Relaxed structures: Fm-3m MgS(100) on Pa-3 RuS2(100)

5 cells of MgS(100) on 2 of RuS2(100), with [031] along [011]; the film is strained by −3.0% and −3.0% in the plane and +2.1% along its normal. The learned potential PET-MAD placed the film on the substrate, for up to three pairs of terminations. DFT then relaxed up to 6 Å on each side of the interface, with the rest of the substrate held and the rest of the film rigid, and the same atoms of each slab alone.

The interface (35 Mg, 32 Ru and 99 S atoms), relaxed in r2SCAN+rVV10:
166
Lattice="5.6178 5.6178 0 -5.6178 5.6178 0 0 0 53.76" pbc="T T F"
S -2.177 3.375 7.089
S -0.63 6.182 7.085
S 4.988 6.182 7.085
S -2.177 8.993 7.089
Ru -0.032 2.696 7.787
Ru -2.772 5.503 7.788
Ru 2.845 5.503 7.788
Ru -0.032 8.313 7.787
S 0.631 4.908 8.293
S -3.439 7.717 8.292
S 2.179 7.717 8.292
S 0.631 10.526 8.293
S -0.623 2.156 9.856
S -2.183 4.965 9.86
S 3.435 4.965 9.86
S -0.623 7.774 9.856
Ru -2.794 2.804 10.5
Ru -0.011 5.613 10.499
Ru 5.607 5.613 10.499
Ru -2.794 8.422 10.5
S 0.641 3.44 11.139
S -3.448 6.249 11.141
S 2.17 6.249 11.141
S 0.641 9.058 11.139
S -0.629 0.629 12.683
S -2.18 3.438 12.683
S 3.438 3.438 12.683
S -0.629 6.247 12.683
Ru 0 2.809 13.312
Ru -2.809 5.618 13.312
Ru 2.809 5.618 13.312
Ru 0 8.427 13.312
S 2.18 2.18 13.941
S -4.989 4.989 13.941
S 0.629 4.989 13.941
S 2.18 7.798 13.941
S -0.629 2.18 15.492
S -2.18 4.989 15.492
S 3.438 4.989 15.492
S -0.629 7.798 15.492
Ru 0 0 16.121
Ru -2.809 2.809 16.121
Ru 2.809 2.809 16.121
Ru 0 5.618 16.121
S 0.629 3.438 16.75
S -3.438 6.247 16.75
S 2.18 6.247 16.75
S 0.629 9.055 16.75
S -0.629 0.629 18.301
S -2.18 3.438 18.301
S 3.438 3.438 18.301
S -0.629 6.247 18.301
Ru 0 2.809 18.93
Ru -2.809 5.618 18.93
Ru 2.809 5.618 18.93
Ru 0 8.427 18.93
S 2.18 2.18 19.558
S -4.989 4.989 19.558
S 0.629 4.989 19.558
S 2.18 7.798 19.558
S -0.629 2.18 21.11
S -2.18 4.989 21.11
S 3.438 4.989 21.11
S -0.629 7.798 21.11
Ru 0 0 21.739
Ru -2.809 2.809 21.739
Ru 2.809 2.809 21.739
Ru 0 5.618 21.739
S 0.629 3.438 22.367
S -3.438 6.247 22.367
S 2.18 6.247 22.367
S 0.629 9.055 22.367
S -2.174 3.438 23.901
S -0.642 6.249 23.909
S 4.979 6.242 23.906
S -2.176 9.052 23.917
Ru -0.007 2.797 24.528
Ru -2.81 5.607 24.536
Ru 2.803 5.611 24.556
Ru 0.001 8.421 24.564
S 0.626 4.972 25.174
S -3.431 7.794 25.192
S 2.168 7.777 25.184
S 0.619 10.602 25.194
S -0.641 2.12 26.696
S -2.188 4.922 26.713
S 3.439 4.929 26.76
S -0.631 7.739 26.778
Ru 0.019 5.511 27.244
Ru 2.78 8.349 27.249
Ru -2.821 8.332 27.31
Ru 0.007 11.184 27.29
S 0.61 3.371 27.876
S -3.462 6.224 27.89
S 2.147 6.181 27.926
S 0.676 9.074 27.934
S 4.885 6.261 30.017
S -2.03 8.483 30.025
Mg 2.546 5.178 30.414
Mg 0.299 9.581 30.488
Mg 1.429 1.752 30.65
Mg -1.888 2.843 30.909
S 0.3 4.071 30.907
S -3.04 5.055 30.865
Mg -0.869 6.291 30.913
S 1.427 7.373 30.888
S 1.421 1.749 33.348
S 0.24 9.622 33.349
Mg 0.328 4.041 33.388
Mg -3.095 5.086 33.362
S 2.602 5.124 33.379
Mg 1.423 7.368 33.385
S -1.91 2.832 33.469
S -0.865 6.299 33.471
Mg 4.815 6.226 33.55
Mg -1.979 8.521 33.553
Mg 1.417 1.757 36.077
Mg -1.954 2.88 36.077
S 0.293 4.004 36.077
S -3.077 5.127 36.077
Mg 2.54 5.127 36.077
Mg -0.83 6.251 36.077
S 4.788 6.251 36.077
S 1.417 7.375 36.077
S -1.954 8.498 36.077
Mg 0.293 9.622 36.077
S 1.417 1.757 38.721
S -1.954 2.88 38.721
Mg 0.293 4.004 38.721
Mg -3.077 5.127 38.721
S 2.54 5.127 38.721
S -0.83 6.251 38.721
Mg 4.788 6.251 38.721
Mg 1.417 7.375 38.721
Mg -1.954 8.498 38.721
S 0.293 9.622 38.721
Mg 1.417 1.757 41.365
Mg -1.954 2.88 41.365
S 0.293 4.004 41.365
S -3.077 5.127 41.365
Mg 2.54 5.127 41.365
Mg -0.83 6.251 41.365
S 4.788 6.251 41.365
S 1.417 7.375 41.365
S -1.954 8.498 41.365
Mg 0.293 9.622 41.365
S 1.416 1.756 43.974
S -1.955 2.879 43.974
S 2.539 5.126 43.974
S -0.832 6.25 43.974
S 0.292 9.62 43.974
Mg 0.292 4.003 44.067
Mg -3.079 5.127 44.067
Mg 4.786 6.25 44.067
Mg 1.415 7.374 44.067
Mg -1.955 8.498 44.067
Mg 1.415 1.756 46.517
Mg -1.956 2.88 46.517
Mg 2.538 5.127 46.517
Mg -0.833 6.251 46.517
Mg 0.291 9.621 46.517
S 0.292 4.002 46.718
S -3.078 5.125 46.718
S 4.787 6.249 46.718
S 1.416 7.372 46.718
S -1.955 8.496 46.718

The strained slab of Fm-3m MgS(100) alone (35 Mg and 35 S atoms), relaxed in r2SCAN+rVV10:
70
Lattice="5.6178 5.6178 0 -5.6178 5.6178 0 0 0 30.24" pbc="T T F"
S 0.265 4.01 7.11
S -3.106 5.134 7.11
S 4.759 6.257 7.11
S 1.389 7.381 7.11
S -1.982 8.505 7.11
Mg 1.388 1.763 7.315
Mg -1.982 2.887 7.315
Mg 2.512 5.134 7.315
Mg -0.859 6.258 7.315
Mg 0.265 9.628 7.315
Mg 0.266 4.012 9.781
Mg -3.104 5.135 9.781
Mg 4.761 6.259 9.781
Mg 1.39 7.382 9.781
Mg -1.981 8.506 9.781
S 1.39 1.764 9.851
S -1.981 2.888 9.851
S 2.514 5.135 9.851
S -0.857 6.259 9.851
S 0.266 9.629 9.851
Mg 1.392 1.767 12.476
Mg -1.978 2.89 12.476
S 0.269 4.014 12.476
S -3.102 5.138 12.476
Mg 2.516 5.138 12.476
Mg -0.855 6.261 12.476
S 4.763 6.261 12.476
S 1.393 7.385 12.476
S -1.978 8.508 12.476
Mg 0.269 9.632 12.476
S 1.392 1.767 15.12
S -1.978 2.89 15.12
Mg 0.269 4.014 15.12
Mg -3.102 5.138 15.12
S 2.516 5.138 15.12
S -0.855 6.261 15.12
Mg 4.763 6.261 15.12
Mg 1.393 7.385 15.12
Mg -1.978 8.508 15.12
S 0.269 9.632 15.12
Mg 1.392 1.767 17.764
Mg -1.978 2.89 17.764
S 0.269 4.014 17.764
S -3.102 5.138 17.764
Mg 2.516 5.138 17.764
Mg -0.855 6.261 17.764
S 4.763 6.261 17.764
S 1.393 7.385 17.764
S -1.978 8.508 17.764
Mg 0.269 9.632 17.764
S 1.391 1.766 20.373
S -1.979 2.889 20.373
S 2.515 5.136 20.373
S -0.856 6.26 20.373
S 0.268 9.63 20.373
Mg 0.268 4.013 20.466
Mg -3.103 5.137 20.466
Mg 4.762 6.261 20.466
Mg 1.391 7.384 20.466
Mg -1.98 8.508 20.466
Mg 1.39 1.766 22.915
Mg -1.98 2.89 22.915
Mg 2.514 5.137 22.915
Mg -0.857 6.261 22.915
Mg 0.267 9.631 22.915
S 0.268 4.012 23.116
S -3.103 5.135 23.116
S 4.762 6.259 23.116
S 1.392 7.383 23.116
S -1.979 8.506 23.116
